Relaxed crystal structures

BaLaMgTaO6 (P21), relaxed in r2SCAN:
{"group": "P2_1", "cell": {"a": 5.704, "b": 5.695, "c": 8.091, "beta": 89.94}, "sites": [["La", "2a", 0.2526, 0.02, -0.0001], ["Ba", "2a", 0.2565, 0.9924, 0.4994], ["Mg", "2a", 0.7494, 0.0007, 0.7541], ["Ta", "2a", 0.7466, -0.0002, 0.2469], ["O", "2a", 0.3188, 0.4858, 0.9972], ["O", "2a", 0.2112, 0.5, 0.5118], ["O", "2a", 0.9895, 0.2717, 0.7973], ["O", "2a", 0.511, 0.7258, 0.7413], ["O", "2a", 0.9783, 0.2582, 0.2029], ["O", "2a", 0.5262, 0.7339, 0.26]]}

BaLaMgTaO6 (C2/m), relaxed in r2SCAN:
{"group": "C2/m", "cell": {"a": 8.031, "b": 8.107, "c": 8.055, "beta": 89.98}, "sites": [["La", "4g", 0, 0.2582, 0], ["Ba", "4h", 0, 0.2541, 0.5], ["Mg", "4i", 0.2498, 0, 0.2457], ["Ta", "4i", 0.7491, 0, 0.2466], ["O", "4i", 0.3046, 0, 0.9975], ["O", "4i", 0.2218, 0, 0.5112], ["O", "4i", 0.9934, 0, 0.1937], ["O", "4i", 0.5058, 0, 0.2737], ["O", "8j", 0.2511, 0.2556, 0.2274]]}

BaNdMgTaO6 (P21), relaxed in r2SCAN:
{"group": "P2_1", "cell": {"a": 5.652, "b": 5.691, "c": 8.102, "beta": 89.92}, "sites": [["Nd", "2a", 0.2476, 0.037, 0.0007], ["Ba", "2a", 0.2558, 0.9818, 0.5003], ["Mg", "2a", 0.748, -0.0021, 0.7564], ["Ta", "2a", 0.7439, -0.0045, 0.2445], ["O", "2a", 0.3289, 0.4703, 0.9976], ["O", "2a", 0.2116, 0.4963, 0.514], ["O", "2a", 0.9789, 0.2784, 0.8039], ["O", "2a", 0.5276, 0.7049, 0.7415], ["O", "2a", 0.9659, 0.2638, 0.1965], ["O", "2a", 0.5414, 0.7138, 0.2605]]}

La3Mg2TaO9 (P21/c), relaxed in r2SCAN:
{"group": "P2_1/n", "cell": {"a": 16.801, "b": 5.685, "c": 7.974, "beta": 90.05}, "sites": [["La", "4e", 0.3404, 0.0324, 0.2596], ["La", "4e", 0.6551, 0.0415, 0.2642], ["La", "4e", 0.9966, 0.0467, 0.2304], ["Mg", "2b", 0.5, 0, 0], ["Mg", "4e", 0.1697, -0.0048, 0.0005], ["Mg", "2c", 0.5, 0, 0.5], ["Ta", "4e", 0.1675, 0, 0.5015], ["O", "4e", 0.0243, 0.4691, 0.2532], ["O", "4e", 0.3606, 0.4784, 0.2412], ["O", "4e", 0.6982, 0.4823, 0.2415], ["O", "4e", 0.2384, 0.2966, 0.0427], ["O", "4e", 0.5739, 0.2992, 0.0503], ["O", "4e", 0.8998, 0.2952, 0.0357], ["O", "4e", 0.2323, 0.2825, 0.45], ["O", "4e", 0.5717, 0.2969, 0.4578], ["O", "4e", 0.8993, 0.2845, 0.4577]]}

Ba2La4Mg3HfTa2O18 (P21/c), relaxed in r2SCAN:
{"group": "P2_1/n", "cell": {"a": 17.133, "b": 5.684, "c": 8.102, "beta": 89.93}, "sites": [["La", "4e", 0.3297, -0.0022, 0.2491], ["Ba", "4e", 0.6638, 0.0092, 0.2535], ["La", "4e", 0.0104, -0.0041, 0.2465], ["Mg", "2b", 0.5, 0, 0], ["Mg", "4e", 0.1658, -0.0041, -0.0004], ["Hf", "2c", 0.5, 0, 0.5], ["Ta", "4e", 0.165, -0.0011, 0.5027], ["O", "4e", 0.0017, 0.418, 0.2502], ["O", "4e", 0.3456, 0.5543, 0.2454], ["O", "4e", 0.6726, 0.5273, 0.2407], ["O", "4e", 0.2457, 0.2786, 0.0309], ["O", "4e", 0.5713, 0.2987, 0.0328], ["O", "4e", 0.9025, 0.2951, -0.0423], ["O", "4e", 0.2379, 0.2683, 0.4808], ["O", "4e", 0.5672, 0.2994, 0.4637], ["O", "4e", 0.9043, 0.2761, 0.5384]]}

Ba2La2Nd2Mg3HfTa2O18 (P21/c), relaxed in r2SCAN:
{"group": "P2_1/n", "cell": {"a": 17.165, "b": 5.643, "c": 8.086, "beta": 89.94}, "sites": [["Nd", "4e", 0.3216, 0.0073, 0.2489], ["Ba", "4e", 0.6638, 0.0083, 0.2554], ["La", "4e", 0.0129, -0.006, 0.245], ["Mg", "2b", 0.5, 0, 0], ["Mg", "4e", 0.1652, -0.0036, -0.0005], ["Hf", "2c", 0.5, 0, 0.5], ["Ta", "4e", 0.164, 0.0005, 0.5026], ["O", "4e", -0.0054, 0.4137, 0.2498], ["O", "4e", 0.3418, 0.564, 0.2464], ["O", "4e", 0.6721, 0.5256, 0.2404], ["O", "4e", 0.2462, 0.278, 0.0322], ["O", "4e", 0.5702, 0.3019, 0.0304], ["O", "4e", 0.9014, 0.3002, -0.052], ["O", "4e", 0.239, 0.2686, 0.4805], ["O", "4e", 0.5658, 0.3045, 0.466], ["O", "4e", 0.9023, 0.2789, 0.5476]]}

Ba2La2Nd2Mg3HfTa2O18 (P21/c), relaxed in r2SCAN:
{"group": "P2_1/n", "cell": {"a": 5.667, "b": 5.714, "c": 24.213, "beta": 89.93}, "sites": [["Nd", "4e", 0.9935, 0.0417, 0.0834], ["La", "4e", 0.9972, 0.037, 0.4169], ["Ba", "4e", 0.9941, 0.0073, 0.7503], ["Mg", "2b", 0.5, 0, 0], ["Mg", "4e", 0.4964, 0.0053, 0.3356], ["Hf", "2c", 0.5, 0, 0.5], ["Ta", "4e", 0.4928, 0.0042, 0.1651], ["O", "4e", 0.0851, 0.4668, 0.0818], ["O", "4e", 0.0875, 0.4814, 0.4171], ["O", "4e", 0.042, 0.4968, 0.7454], ["O", "4e", 0.6993, 0.3026, 0.0147], ["O", "4e", 0.7329, 0.2831, 0.3515], ["O", "4e", 0.7363, 0.2742, 0.6712], ["O", "4e", 0.7259, 0.2634, 0.149], ["O", "4e", 0.6934, 0.303, 0.4836], ["O", "4e", 0.7193, 0.2661, 0.8288]]}

Ba2La2Nd2Mg3HfTa2O18 (P-3), relaxed in r2SCAN:
{"group": "P-3", "cell": {"a": 5.711, "c": 13.806}, "sites": [["Nd", "2d", "1/3", "2/3", 0.9158], ["La", "2c", 0, 0, 0.2488], ["Ba", "2d", "1/3", "2/3", 0.4164], ["Hf", "1a", 0, 0, 0], ["Mg", "1b", 0, 0, 0.5], ["Mg", "2d", "1/3", "2/3", 0.1622], ["Ta", "2d", "1/3", "2/3", 0.6695], ["O", "6g", 0.9233, 0.6685, 0.917], ["O", "6g", 0.5847, 0.0196, 0.2423], ["O", "6g", 0.1989, 0.3356, 0.5922]]}

Ba2La2Nd2Mg3HfTa2O18 (P-1), relaxed in r2SCAN:
{"group": "P-1", "cell": {"a": 5.698, "b": 5.695, "c": 13.877, "alpha": 89.65, "beta": 90.16, "gamma": 119.83}, "sites": [["Nd", "2i", 0.3511, 0.6631, 0.9142], ["La", "2i", 0.0124, 0.0083, 0.2509], ["Ba", "2i", 0.3331, 0.6683, 0.4165], ["Hf", "1a", 0, 0, 0], ["Mg", "1b", 0, 0, 0.5], ["Mg", "2i", 0.3263, 0.6682, 0.1617], ["Ta", "2i", 0.3276, 0.6639, 0.6693], ["O", "2i", 0.9429, 0.6679, 0.9205], ["O", "2i", 0.3691, 0.2517, 0.9339], ["O", "2i", 0.7803, 0.0699, 0.8977], ["O", "2i", 0.5956, 0.0231, 0.2433], ["O", "2i", -0.0001, 0.5625, 0.2517], ["O", "2i", 0.4582, 0.4292, 0.2348], ["O", "2i", 0.2059, 0.3359, 0.5917], ["O", "2i", 0.6776, 0.8594, 0.6], ["O", "2i", 0.1528, 0.8047, 0.5847]]}
